Relaxed crystal structures

MgV4O10 (Amm2), relaxed in r2SCAN+U:
{"group": "Amm2", "cell": {"a": 11.168, "b": 3.604, "c": 10.059}, "sites": [["Mg", "2a", 0, 0, 0.889], ["V", "4c", 0.1509, 0, 0.1966], ["V", "4c", 0.3514, 0, 0.7934], ["O", "4c", 0.1218, 0, 0.0381], ["O", "4c", 0.3668, 0, 0.9478], ["O", "4c", 0.3201, 0, 0.2449], ["O", "4c", 0.1734, 0, 0.7609], ["O", "2a", 0, 0, 0.2973], ["O", "2b", 0.5, 0, 0.7284]]}
